Relaxed surfaces of SiHfTe2F16Cs12 (P-3m1)

Miller indices refer to the conventional cell with roughly a = 8.3 Å, c = 13.8 Å. A slab's termination, or an adsorbate's site, needn't be the most stable one. Unless it was free, the lattice is the bulk crystal's, which may come from another functional.

A (01-12) slab (36 Cs, 48 F, 3 Hf, 3 Si and 6 Te atoms), relaxed in r2SCAN+rVV10 with the first 38 atoms held:
96
Lattice="8.2944 0 0 0 19.8076 0 0 0 31.2155" pbc="T T F"
F 0 4.629 12.742
Cs 2.074 2.605 13.135
Cs 6.221 2.605 13.135
Cs 2.074 12.509 13.135
Cs 6.221 12.509 13.135
F 4.147 0.581 13.528
F 4.147 4.879 13.942
Cs 2.079 18.381 13.909
Cs 6.216 18.381 13.909
F 1.406 15.321 14.21
F 6.888 15.321 14.21
Cs 4.147 9.248 14.84
Te 0 9.229 14.852
F 4.147 12.208 15.191
F 0 13.14 15.329
F 2.946 6.388 15.374
F 5.348 6.388 15.374
Cs 0 5.21 15.608
Si 4.147 5.21 15.608
Hf 0 15.114 15.608
Cs 4.147 15.114 15.608
F 2.946 4.032 15.842
F 5.348 4.032 15.842
F 0 17.088 15.886
F 4.147 18.019 16.025
Te 0 1.191 16.364
Cs 4.147 1.172 16.375
F 1.406 14.906 17.006
F 6.888 14.906 17.006
F 4.147 5.541 17.274
Cs 2.079 11.846 17.307
Cs 6.216 11.846 17.307
F 4.147 9.839 17.687
Cs 2.074 7.815 18.08
Cs 6.221 7.815 18.08
Cs 2.074 17.719 18.08
Cs 6.221 17.719 18.08
F 0 5.791 18.473
Cs 5.813 6.724 8.362
Cs 1.853 17.358 8.453
F 0.177 15.164 8.641
F 5.637 10.114 9.147
Cs 6.235 13.485 9.099
F 0.04 19.497 9.117
F 2.689 10.297 9.206
Cs 2.085 13.241 9.212
Cs 0.182 3.917 9.839
Te 4.195 4.021 10.125
F 7.963 6.914 10.174
F 4.111 7.977 10.287
Cs 4.297 0.24 10.522
Hf 4.169 9.944 10.496
F 1.299 1.126 10.58
F 7.188 1.252 10.563
Si 0.029 0.023 10.763
F 4.263 11.925 10.838
Cs 0.011 9.684 10.858
F 8.239 12.771 11.025
F 1.183 18.579 11.015
F 7.076 18.7 11.009
Te 4.044 15.766 11.288
Cs 8.108 15.888 11.434
F 5.532 9.733 11.95
F 2.798 9.795 11.954
Cs 2.069 6.592 12.196
F 0.04 0.318 12.449
Cs 6.185 6.606 12.423
Cs 6.185 3.814 18.792
F 0.04 10.102 18.767
Cs 2.069 3.828 19.019
F 2.798 0.625 19.261
F 5.532 0.687 19.265
Cs 8.108 14.339 19.782
Te 4.044 14.462 19.928
F 7.076 11.528 20.206
F 1.183 11.649 20.2
F 8.239 17.457 20.191
Cs 0.011 0.736 20.358
F 4.263 18.302 20.377
Si 0.029 10.397 20.452
F 1.299 9.294 20.636
Hf 4.169 0.476 20.719
F 7.188 9.167 20.653
Cs 4.297 10.18 20.693
F 4.111 2.443 20.929
F 7.963 3.506 21.042
Te 4.195 6.399 21.091
Cs 0.182 6.503 21.377
F 2.689 0.123 22.009
Cs 2.085 16.986 22.003
F 5.637 0.306 22.068
F 0.04 10.731 22.098
Cs 6.235 16.743 22.116
F 0.177 15.063 22.575
Cs 1.853 12.869 22.763
Cs 5.813 3.696 22.854

A (10-12) slab (36 Cs, 48 F, 3 Hf, 3 Si and 6 Te atoms), relaxed in r2SCAN+rVV10 with the first 40 atoms held:
96
Lattice="8.2944 0 0 0 19.8076 0 0 0 31.2155" pbc="T T F"
F 0 4.313 12.619
F 0 0.052 12.728
Cs 2.074 2.089 13.135
Cs 6.221 2.089 13.135
Cs 2.074 11.993 13.135
Cs 6.221 11.993 13.135
F 4.147 4.126 13.542
F 4.147 19.672 13.651
Cs 2.079 6.22 14.014
Cs 6.216 6.22 14.014
F 1.201 9.216 14.419
F 7.093 9.216 14.419
Te 0 15.143 14.716
Cs 4.147 15.154 14.735
F 4.147 12.28 15.177
F 2.741 17.906 15.327
F 5.553 17.906 15.327
F 0 11.069 15.364
Si 0 9.388 15.608
Cs 4.147 9.388 15.608
Cs 0 19.291 15.608
Hf 4.147 19.291 15.608
F 2.741 0.869 15.888
F 5.553 0.869 15.888
F 0 7.707 15.851
F 4.147 6.496 16.039
Te 0 3.632 16.5
Cs 4.147 3.622 16.481
F 1.201 9.56 16.796
F 7.093 9.56 16.796
Cs 2.079 12.555 17.201
Cs 6.216 12.555 17.201
F 4.147 18.91 17.565
F 4.147 14.65 17.673
Cs 2.074 6.783 18.08
Cs 6.221 6.783 18.08
Cs 2.074 16.687 18.08
Cs 6.221 16.687 18.08
F 0 18.723 18.487
F 0 14.463 18.596
Cs 5.636 17.473 8.4
Cs 2.07 7.46 8.511
F 0.157 5.281 8.743
F 0.267 9.526 8.723
Cs 6.26 11.161 9.154
Cs 2.164 11.491 9.26
F 3.033 14.338 9.476
F 5.453 14.436 9.484
Cs 0.115 0.613 9.767
Te 4.19 0.543 10.05
F 7.958 17.503 10.089
F 6.951 3.295 10.351
F 1.437 3.348 10.455
Cs 4.206 4.379 10.542
F 4.16 16.209 10.505
Hf 0.003 4.716 10.636
Si 4.224 14.529 10.661
F 4.297 12.837 10.862
Cs 0.04 14.773 10.863
F 6.854 6.036 11.036
F 1.408 6.114 11.042
F 8.272 11.793 11.034
Te 4.083 8.979 11.435
Cs 8.168 8.767 11.544
F 3.008 14.605 11.856
F 5.407 14.698 11.873
Cs 2.067 17.833 12.073
Cs 6.221 17.808 12.339
Cs 6.221 0.967 18.877
Cs 2.067 0.943 19.142
F 5.407 4.077 19.342
F 3.008 4.17 19.359
Cs 8.168 10.008 19.672
Te 4.083 9.796 19.78
F 8.272 6.983 20.181
F 1.408 12.661 20.174
F 6.854 12.74 20.179
Cs 0.04 4.002 20.353
F 4.297 5.939 20.353
Si 4.224 4.246 20.554
Hf 0.003 14.059 20.58
F 4.16 2.567 20.711
Cs 4.206 14.396 20.674
F 1.437 15.428 20.76
F 6.951 15.48 20.864
F 7.958 1.272 21.126
Te 4.19 18.232 21.166
Cs 0.115 18.162 21.448
F 5.453 4.339 21.731
F 3.033 4.437 21.74
Cs 2.164 7.284 21.956
Cs 6.26 7.615 22.062
F 0.267 9.249 22.492
F 0.157 13.494 22.473
Cs 2.07 11.316 22.705
Cs 5.636 1.302 22.816

A (10-10) slab (24 Cs, 32 F, 2 Hf, 2 Si and 4 Te atoms), relaxed in r2SCAN+rVV10 with the first 24 atoms held:
64
Lattice="8.2944 0 0 0 13.6363 0 0 0 30.7463" pbc="T T F"
F 2.741 5.661 12.593
F 5.553 5.661 12.593
Cs 2.069 10.3 12.982
Cs 6.226 10.3 12.982
F 4.147 12.656 13.168
F 4.147 7.975 13.405
Te 0 3.315 14.176
Cs 4.147 3.336 14.182
F 0 8.516 14.176
F 0 11.958 14.176
Cs 2.074 0 15.373
Cs 6.221 0 15.373
Cs 2.074 6.818 15.373
Cs 6.221 6.818 15.373
F 4.147 1.678 16.57
F 4.147 5.121 16.57
Cs 0 10.3 16.565
Te 4.147 10.321 16.57
F 0 5.661 17.341
F 0 0.981 17.578
Cs 2.079 3.336 17.765
Cs 6.216 3.336 17.765
F 1.406 7.975 18.153
F 6.888 7.975 18.153
Cs 6.784 7.142 8.327
Cs 6.529 13.419 8.424
Cs 3.628 10.372 9.403
Te 8.166 10.328 9.472
F 8.099 1.652 9.55
F 8.086 5.158 9.613
F 4.191 5.627 10.141
F 4.242 0.963 10.368
Cs 1.871 3.349 10.496
Cs 6.25 3.342 10.806
F 5.533 7.982 10.928
F 2.75 8.018 11.003
F 5.336 12.583 11.075
F 2.947 12.682 11.097
Hf 4.144 6.809 11.751
Cs 0.13 13.635 11.823
Si 4.184 13.629 11.766
Cs 0.049 6.831 11.861
F 3.027 1.029 12.447
F 5.427 0.912 12.464
F 7.174 12.608 18.299
F 1.279 12.724 18.282
Cs 4.277 0.001 18.923
Cs 4.197 6.805 18.885
Si 0.037 0.007 18.981
Hf 8.291 6.827 18.995
F 7.095 0.954 19.65
F 1.189 1.053 19.672
F 6.897 5.618 19.743
F 1.385 5.654 19.818
Cs 2.103 10.295 19.941
Cs 6.018 10.287 20.25
F 0.094 12.673 20.378
F 0.043 8.01 20.605
F 3.939 8.478 21.134
F 3.952 11.984 21.196
Te 4.019 3.308 21.274
Cs 7.776 3.264 21.344
Cs 2.382 0.218 22.323
Cs 2.636 6.494 22.419

A (11-20) slab (36 Cs, 48 F, 3 Hf, 3 Si and 6 Te atoms), relaxed in r2SCAN+rVV10:
96
Lattice="13.6363 0 0 0 14.3663 0 0 0 28.8216" pbc="T T F"
Cs 10.254 1.435 8.357
Cs 12.979 10.407 8.417
Cs 7.429 10.686 8.37
Cs 3.364 13.236 8.379
F 8.146 6.409 8.812
F 5.808 8.24 8.811
F 12.559 6.697 9.231
F 0.9 8.087 9.25
F 1.527 11.789 9.947
F 5.266 11.862 9.962
Te 10.274 12.412 9.969
Hf 6.855 7.129 10.109
F 5.657 5.573 10.15
Cs 6.812 0.111 10.301
F 11.904 2.328 10.326
F 0.958 5.887 10.29
Cs 0 0.044 10.427
Te 3.362 1.859 10.388
F 8.624 2.328 10.36
Cs 10.358 4.865 10.424
Si 13.619 7.237 10.401
F 8 8.786 10.401
Cs 3.359 9.39 10.373
F 12.641 8.649 10.618
F 7.939 6.324 11.602
F 12.686 6.476 11.617
F 1.018 7.864 11.626
F 5.679 7.904 11.581
Cs 0.124 3.589 12.163
Cs 6.737 3.571 12.174
Cs 3.378 5.801 12.189
Cs 10.247 8.291 12.371
Cs 0.105 10.72 12.405
Cs 6.707 10.651 12.362
Cs 3.362 13.002 12.358
Cs 10.308 1.279 12.452
F 5.674 0.687 12.999
F 7.995 13.463 13.004
F 1.02 0.573 13.21
F 12.666 13.594 13.214
F 12.717 1.318 14.411
F 7.94 1.58 14.411
Cs 3.362 2.318 14.411
F 1.716 4.689 14.411
F 5.128 4.685 14.411
Te 10.32 4.78 14.411
Cs 0.037 7.081 14.411
Cs 6.802 7.056 14.411
Te 3.373 9.557 14.411
F 8.479 9.619 14.411
F 11.971 9.615 14.411
Cs 10.29 11.939 14.411
F 5.668 12.667 14.411
F 0.987 12.873 14.411
Si 0.025 14.285 14.411
Hf 6.844 14.292 14.411
F 1.02 0.573 15.611
F 12.666 13.594 15.607
F 5.674 0.687 15.823
F 7.995 13.463 15.818
Cs 10.308 1.279 16.37
Cs 0.105 10.72 16.416
Cs 10.247 8.291 16.451
Cs 6.707 10.651 16.46
Cs 3.362 13.002 16.464
Cs 6.737 3.571 16.647
Cs 3.378 5.801 16.633
Cs 0.124 3.589 16.658
F 7.939 6.324 17.22
F 12.686 6.476 17.205
F 1.018 7.864 17.196
F 5.679 7.904 17.241
F 12.641 8.649 18.203
Cs 0 0.044 18.395
Te 3.362 1.859 18.434
Cs 10.358 4.865 18.398
Si 13.619 7.237 18.421
F 8 8.786 18.421
Cs 3.359 9.39 18.448
Cs 6.812 0.111 18.521
F 8.624 2.328 18.461
F 11.904 2.328 18.496
F 0.958 5.887 18.532
F 5.657 5.573 18.671
Hf 6.855 7.129 18.713
F 1.527 11.789 18.875
F 5.266 11.862 18.859
Te 10.274 12.412 18.853
F 12.559 6.697 19.59
F 0.9 8.087 19.572
F 8.146 6.409 20.009
F 5.808 8.24 20.01
Cs 12.979 10.407 20.405
Cs 3.364 13.236 20.442
Cs 10.254 1.435 20.465
Cs 7.429 10.686 20.451

A (0001) slab (24 Cs, 32 F, 2 Hf, 2 Si and 4 Te atoms), relaxed in r2SCAN+rVV10 with the first 30 atoms held:
64
Lattice="8.2944 0 0 0 14.3663 0 0 0 30.0163" pbc="T T F"
Cs 0 2.4 13.369
Te 4.147 2.394 13.39
Cs 2.069 5.983 13.369
Cs 6.226 5.983 13.369
Te 0 9.578 13.39
Cs 4.147 9.583 13.369
Cs 2.079 13.166 13.369
Cs 6.216 13.166 13.369
F 0 4.789 15.027
F 4.147 11.972 15.027
F 1.201 0.693 15.725
F 7.093 0.693 15.725
F 4.147 5.796 15.725
F 2.946 7.877 15.725
F 5.348 7.877 15.725
F 0 12.979 15.725
Si 0 0 16.706
Cs 4.147 0 16.706
Cs 2.074 3.592 16.706
Cs 6.221 3.592 16.706
Cs 0 7.183 16.706
Si 4.147 7.183 16.706
Cs 2.074 10.775 16.706
Cs 6.221 10.775 16.706
F 0 1.387 17.686
F 2.946 6.49 17.686
F 5.348 6.49 17.686
F 4.147 8.57 17.686
F 1.201 13.673 17.686
F 7.093 13.673 17.686
F 0 9.614 8.658
F 2.686 6.184 8.839
F 5.608 6.184 8.839
F 4.147 8.811 8.761
F 1.527 13.659 8.779
F 6.767 13.659 8.779
F 0 1.822 8.869
Hf 0 0.047 9.787
Hf 4.147 7.137 9.797
Cs 0 7.257 9.902
Cs 2.052 10.745 9.913
Cs 6.243 10.745 9.913
Cs 4.147 0.039 10.131
Cs 2.13 3.572 10.128
Cs 6.165 3.572 10.128
F 2.774 7.928 11.039
F 5.52 7.928 11.039
F 0 12.815 10.994
F 1.371 0.832 11.06
F 6.923 0.832 11.06
F 4.147 5.559 11.09
F 0 4.694 11.566
F 4.147 12.081 11.63
F 4.147 2.393 18.385
F 0 9.603 18.64
Te 0 4.949 19.843
Te 4.147 11.786 19.879
Cs 2.12 8.285 19.992
Cs 6.175 8.285 19.992
Cs 0 12.101 19.986
Cs 2.105 1.297 20.195
Cs 6.189 1.297 20.195
Cs 4.147 4.711 20.214
F 4.147 2.388 21.513

A (01-12) slab (60 Cs, 80 F, 5 Hf, 5 Si and 10 Te atoms), relaxed in r2SCAN+rVV10 with the first 60 atoms held:
160
Lattice="8.2944 0 0 0 19.8076 0 0 0 41.1058" pbc="T T F"
F 2.946 4.032 15.842
F 5.348 4.032 15.842
F 0 17.088 15.886
F 4.147 18.019 16.025
Te 0 1.191 16.364
Cs 4.147 1.172 16.375
F 1.406 14.906 17.006
F 6.888 14.906 17.006
F 4.147 5.541 17.274
Cs 2.079 11.846 17.307
Cs 6.216 11.846 17.307
F 4.147 9.839 17.687
Cs 2.074 7.815 18.08
Cs 6.221 7.815 18.08
Cs 2.074 17.719 18.08
Cs 6.221 17.719 18.08
F 0 5.791 18.473
Cs 2.069 3.783 18.854
Cs 6.226 3.783 18.854
F 0 10.089 18.887
F 2.741 0.724 19.155
F 5.553 0.724 19.155
Te 4.147 14.439 19.797
Cs 0 14.458 19.785
F 0 17.418 20.136
F 1.201 11.598 20.319
F 7.093 11.598 20.319
F 4.147 18.35 20.274
Cs 0 0.516 20.553
Hf 4.147 0.516 20.553
Si 0 10.42 20.553
Cs 4.147 10.42 20.553
F 4.147 2.49 20.831
F 1.201 9.242 20.787
F 7.093 9.242 20.787
F 0 3.421 20.97
Cs 0 6.382 21.32
Te 4.147 6.401 21.309
F 2.741 0.308 21.951
F 5.553 0.308 21.951
F 0 10.751 22.219
Cs 2.069 17.056 22.252
Cs 6.226 17.056 22.252
F 0 15.048 22.632
Cs 2.074 3.121 23.025
Cs 6.221 3.121 23.025
Cs 2.074 13.025 23.025
Cs 6.221 13.025 23.025
F 4.147 11.001 23.418
Cs 2.079 8.993 23.799
Cs 6.216 8.993 23.799
F 4.147 15.299 23.832
F 1.406 5.934 24.1
F 6.888 5.934 24.1
Te 0 19.649 24.742
Cs 4.147 19.667 24.731
F 4.147 2.821 25.081
F 0 3.752 25.22
F 2.946 16.808 25.264
F 5.348 16.808 25.264
Cs 5.851 6.678 8.328
Cs 1.835 17.356 8.468
F 0.16 15.165 8.666
F 5.65 10.138 9.121
Cs 6.227 13.483 9.119
F 0.05 19.528 9.143
F 2.694 10.307 9.177
Cs 2.076 13.254 9.234
Cs 0.232 3.88 9.819
Te 4.246 4.015 10.148
F 7.993 6.899 10.144
F 4.12 7.967 10.189
Cs 4.342 0.233 10.507
Hf 4.175 9.928 10.455
F 1.337 1.131 10.607
F 7.225 1.279 10.611
Si 0.058 0.037 10.792
Cs 0.02 9.683 10.798
F 4.267 11.894 10.86
F 8.23 12.734 11.038
F 1.199 18.582 11.024
F 7.097 18.725 11.042
Te 4.038 15.765 11.267
Cs 8.067 15.892 11.463
F 2.806 9.738 11.913
F 5.535 9.659 11.91
Cs 2.103 6.58 12.104
Cs 6.22 6.587 12.392
F 0.086 0.325 12.478
F 0.075 4.626 12.694
Cs 2.073 12.464 13.132
Cs 2.116 2.591 13.198
Cs 6.293 2.632 13.191
Cs 6.244 12.376 13.176
F 4.207 0.566 13.459
F 4.147 4.895 13.95
Cs 2.148 18.376 13.88
Cs 6.259 18.458 13.967
F 1.387 15.312 14.189
F 6.86 15.3 14.223
Cs 4.106 9.217 14.773
Te 0.013 9.267 14.814
F 4.132 12.201 15.18
F 0.009 13.139 15.332
F 2.946 6.395 15.38
F 5.353 6.395 15.389
Cs 0.033 5.236 15.567
Si 4.147 5.215 15.608
Cs 4.141 15.11 15.619
Hf 8.293 15.115 15.605
Cs 4.141 5.73 25.487
Hf 8.293 5.724 25.501
Cs 0.033 15.603 25.538
Si 4.147 15.625 25.498
F 2.946 14.444 25.726
F 5.353 14.445 25.716
F 0.009 7.701 25.774
F 4.132 8.638 25.926
Te 0.013 11.572 26.292
Cs 4.106 11.622 26.333
F 1.387 5.527 26.917
F 6.86 5.54 26.882
Cs 6.259 2.382 27.139
Cs 2.148 2.464 27.226
F 4.147 15.944 27.156
F 4.207 0.466 27.647
Cs 6.244 8.464 27.929
Cs 2.116 18.249 27.908
Cs 6.293 18.207 27.915
Cs 2.073 8.375 27.973
F 0.075 16.214 28.412
F 0.086 0.707 28.627
Cs 6.22 14.253 28.714
Cs 2.103 14.26 29.002
F 2.806 11.102 29.193
F 5.535 11.18 29.196
Cs 8.067 4.947 29.643
Te 4.038 5.075 29.839
F 7.097 2.115 30.064
F 1.199 2.258 30.082
F 8.23 8.106 30.068
F 4.267 8.946 30.246
Si 0.058 0.995 30.314
Cs 0.02 11.157 30.308
F 7.225 19.561 30.495
F 1.337 19.708 30.499
Cs 4.342 0.799 30.599
Hf 4.175 10.912 30.651
F 4.12 12.873 30.917
F 7.993 13.94 30.962
Te 4.246 16.825 30.958
Cs 0.232 16.96 31.287
Cs 2.076 7.586 31.872
F 2.694 10.533 31.929
F 0.05 1.312 31.963
Cs 6.227 7.357 31.986
F 5.65 10.702 31.985
F 0.16 5.675 32.44
Cs 1.835 3.484 32.638
Cs 5.851 14.162 32.778
